Relaxed structures: P21/m Ta2Se3(10-1) on Pca21 HfO2(100)

3 cells of Ta2Se3(10-1) on 4 of HfO2(100), with [010] along [010]; the film is strained by +1.6% and −2.1% in the plane and +0.2% along its normal. The learned potential PET-MAD placed the film on the substrate, for up to three pairs of terminations. DFT then relaxed up to 6 Å on each side of the interface, with the rest of the substrate held and the rest of the film rigid, and the same atoms of each slab alone.

The interface (56 Hf, 112 O, 36 Se and 24 Ta atoms), relaxed in r2SCAN+rVV10:
228
Lattice="10.0294 0 0 0 10.0742 0 0 0 43.2" pbc="T T F"
O 0.015 3.817 6.695
O 5.029 3.817 6.695
O 0.015 8.854 6.695
O 5.029 8.854 6.695
O 2.463 1.127 6.88
O 7.478 1.127 6.88
O 2.463 6.164 6.88
O 7.478 6.164 6.88
Hf 1.203 2.534 7.629
Hf 6.218 2.534 7.629
Hf 1.203 7.571 7.629
Hf 6.218 7.571 7.629
Hf 3.792 4.989 7.81
Hf 8.807 4.989 7.81
Hf 3.792 10.026 7.81
Hf 8.807 10.026 7.81
O 2.72 3.434 8.497
O 7.735 3.434 8.497
O 2.72 8.472 8.497
O 7.735 8.472 8.497
O 0.083 1.286 8.746
O 5.097 1.286 8.746
O 0.083 6.323 8.746
O 5.097 6.323 8.746
O 0.11 3.794 9.284
O 5.124 3.794 9.284
O 0.11 8.831 9.284
O 5.124 8.831 9.284
O 2.738 0.844 9.623
O 7.753 0.844 9.623
O 2.738 5.881 9.623
O 7.753 5.881 9.623
Hf 3.818 2.518 10.219
Hf 8.833 2.518 10.219
Hf 3.818 7.554 10.219
Hf 8.833 7.554 10.219
Hf 1.179 5.009 10.544
Hf 6.193 5.009 10.544
Hf 1.179 10.046 10.544
Hf 6.193 10.046 10.544
O 2.18 3.27 11.116
O 7.194 3.27 11.116
O 2.18 8.307 11.116
O 7.194 8.307 11.116
O 4.831 1.26 11.536
O 9.846 1.26 11.536
O 4.831 6.297 11.536
O 9.846 6.297 11.536
O 4.823 3.772 11.843
O 9.838 3.772 11.843
O 4.823 8.809 11.843
O 9.838 8.809 11.843
O 2.146 0.694 12.331
O 7.16 0.694 12.331
O 2.146 5.731 12.331
O 7.16 5.731 12.331
Hf 1.165 2.522 12.849
Hf 6.18 2.522 12.849
Hf 1.165 7.559 12.849
Hf 6.18 7.559 12.849
Hf 3.849 0.003 13.19
Hf 8.864 0.003 13.19
Hf 3.849 5.04 13.19
Hf 8.864 5.04 13.19
O 2.869 3.213 13.709
O 7.884 3.213 13.709
O 2.869 8.25 13.709
O 7.884 8.25 13.709
O 0.203 1.261 14.246
O 5.218 1.261 14.246
O 0.203 6.298 14.246
O 5.218 6.298 14.246
O 0.203 3.779 14.405
O 5.218 3.779 14.405
O 0.203 8.816 14.405
O 5.218 8.816 14.405
O 2.869 0.694 14.942
O 7.884 0.694 14.942
O 2.869 5.731 14.942
O 7.884 5.731 14.942
Hf 3.849 2.522 15.46
Hf 8.864 2.522 15.46
Hf 3.849 7.559 15.46
Hf 8.864 7.559 15.46
Hf 1.165 0.003 15.802
Hf 6.18 0.003 15.802
Hf 1.165 5.04 15.802
Hf 6.18 5.04 15.802
O 2.146 3.213 16.32
O 7.16 3.213 16.32
O 2.146 8.25 16.32
O 7.16 8.25 16.32
O 4.812 1.261 16.857
O 9.826 1.261 16.857
O 4.812 6.298 16.857
O 9.826 6.298 16.857
O 4.812 3.779 17.016
O 9.826 3.779 17.016
O 4.812 8.816 17.016
O 9.826 8.816 17.016
O 2.146 0.694 17.553
O 7.16 0.694 17.553
O 2.146 5.731 17.553
O 7.16 5.731 17.553
Hf 1.165 2.522 18.072
Hf 6.18 2.522 18.072
Hf 1.165 7.559 18.072
Hf 6.18 7.559 18.072
Hf 3.849 0.003 18.413
Hf 8.864 0.003 18.413
Hf 3.849 5.04 18.413
Hf 8.864 5.04 18.413
O 2.869 3.213 18.931
O 7.884 3.213 18.931
O 2.869 8.25 18.931
O 7.884 8.25 18.931
O 0.195 1.241 19.401
O 5.197 1.255 19.42
O 0.199 6.278 19.412
O 5.199 6.285 19.399
O 0.218 3.76 19.717
O 5.218 3.779 19.695
O 0.2 8.802 19.692
O 5.232 8.809 19.701
O 7.814 0.78 20.123
O 2.828 0.729 20.18
O 2.835 5.769 20.166
O 7.828 5.788 20.167
Hf 3.876 2.505 20.702
Hf 8.863 2.49 20.69
Hf 3.854 7.543 20.686
Hf 8.907 7.51 20.701
Hf 1.204 10.002 21.048
Hf 6.207 10.055 21.046
Hf 1.22 4.975 21.073
Hf 6.194 5.027 21.052
O 7.263 3.312 21.622
O 2.224 8.248 21.621
O 7.502 8.564 21.683
O 2.426 3.421 21.776
O 9.846 1.152 21.881
O 9.819 6.139 21.933
O 4.895 6.321 21.895
O 4.809 1.189 21.965
O 4.908 3.716 22.436
O 9.899 3.653 22.475
O 9.975 8.672 22.485
O 4.901 8.781 22.467
O 7.17 0.823 22.823
O 2.136 0.771 22.864
O 2.172 5.758 22.904
O 7.139 5.869 22.909
Hf 6.346 2.54 23.426
Hf 1.366 7.514 23.489
Hf 8.376 9.484 23.509
Hf 3.879 0.126 23.588
Hf 0.674 2.01 23.57
Hf 3.336 4.339 23.643
Hf 8.863 5.1 23.566
Hf 5.665 7.104 23.635
O 7.821 3.491 24.345
O 2.864 8.591 24.281
O 7.03 8.374 24.394
O 9.56 0.707 24.508
O 4.886 1.632 24.538
O 4.582 5.659 24.465
O 9.921 6.501 24.47
O 2.007 3.123 24.562
Se 1.602 7.661 26.899
Se 4.987 7.713 26.923
Se 8.347 7.675 26.939
Se 9.977 4.446 26.981
Se 3.318 4.468 27.019
Se 6.623 4.476 27.017
Se 3.286 0.643 27.351
Se 6.662 0.648 27.361
Se 9.988 0.655 27.447
Ta 4.972 2.543 27.811
Ta 1.638 2.568 27.823
Ta 8.31 2.569 27.842
Ta 1.627 5.805 28.625
Ta 4.967 5.819 28.634
Ta 8.321 5.797 28.643
Ta 3.241 8.308 28.75
Ta 6.703 8.316 28.772
Ta 10.003 8.318 28.812
Ta 3.3 1.515 29.849
Ta 6.644 1.513 29.857
Ta 9.996 1.531 29.89
Se 4.972 3.445 30.185
Se 1.639 3.457 30.199
Se 8.311 3.453 30.215
Se 3.298 6.417 30.445
Se 6.642 6.415 30.448
Se 9.994 6.396 30.461
Se 4.97 9.592 30.526
Se 1.635 9.589 30.562
Se 8.321 9.591 30.568
Se 3.302 1.676 32.902
Se 6.645 1.676 32.902
Se 9.988 1.676 32.902
Se 1.63 4.814 32.995
Se 4.973 4.814 32.995
Se 8.316 4.814 32.995
Se 3.304 7.769 33.234
Se 6.647 7.769 33.234
Se 9.99 7.769 33.234
Ta 1.632 9.724 33.533
Ta 4.975 9.724 33.533
Ta 8.318 9.724 33.533
Ta 1.63 2.912 34.669
Ta 4.973 2.912 34.669
Ta 8.316 2.912 34.669
Ta 3.301 5.438 34.8
Ta 6.644 5.438 34.8
Ta 9.987 5.438 34.8
Ta 3.299 8.704 35.569
Ta 6.642 8.704 35.569
Ta 9.985 8.704 35.569
Se 1.629 0.501 36.054
Se 4.973 0.501 36.054
Se 8.316 0.501 36.054
Se 1.632 6.811 36.384
Se 4.975 6.811 36.384
Se 8.318 6.811 36.384
Se 3.301 3.538 36.512
Se 6.644 3.538 36.512
Se 9.988 3.538 36.512

The strained slab of P21/m Ta2Se3(10-1) alone (36 Se and 24 Ta atoms), relaxed in r2SCAN+rVV10:
60
Lattice="10.0294 0 0 0 10.0742 0 0 0 23.04" pbc="T T F"
Se 1.819 6.965 6.648
Se 8.552 6.965 6.649
Se 5.184 7.01 6.739
Se 0.17 3.736 6.755
Se 3.515 3.736 6.79
Se 6.856 3.735 6.788
Se 0.17 10.047 7.196
Se 3.501 10.049 7.195
Se 6.869 10.048 7.195
Ta 1.835 1.878 7.676
Ta 5.184 1.87 7.68
Ta 8.535 1.878 7.676
Ta 1.812 5.117 8.403
Ta 5.188 5.101 8.417
Ta 8.556 5.117 8.402
Ta 3.407 7.608 8.537
Ta 6.961 7.606 8.536
Ta 0.173 7.615 8.568
Ta 0.171 0.824 9.695
Ta 3.514 0.818 9.7
Ta 6.857 0.817 9.7
Se 1.841 2.758 10.037
Se 5.186 2.753 10.043
Se 8.529 2.758 10.037
Se 0.17 5.708 10.248
Se 3.507 5.71 10.215
Se 6.865 5.709 10.216
Se 5.185 8.88 10.331
Se 1.838 8.875 10.356
Se 8.532 8.874 10.355
Se 0.17 0.974 12.706
Se 3.513 0.974 12.706
Se 6.856 0.974 12.706
Se 1.841 4.112 12.8
Se 5.184 4.112 12.8
Se 8.527 4.112 12.8
Se 0.172 7.068 13.038
Se 3.515 7.068 13.038
Se 6.858 7.068 13.038
Ta 1.843 9.023 13.337
Ta 5.186 9.023 13.337
Ta 8.529 9.023 13.337
Ta 1.841 2.211 14.473
Ta 5.184 2.211 14.473
Ta 8.527 2.211 14.473
Ta 0.169 4.736 14.604
Ta 3.512 4.736 14.604
Ta 6.855 4.736 14.604
Ta 0.167 8.003 15.373
Ta 3.51 8.003 15.373
Ta 6.853 8.003 15.373
Se 1.84 9.874 15.858
Se 5.184 9.874 15.858
Se 8.527 9.874 15.858
Se 1.843 6.11 16.188
Se 5.186 6.11 16.188
Se 8.529 6.11 16.188
Se 0.169 2.837 16.316
Se 3.512 2.837 16.316
Se 6.855 2.837 16.316
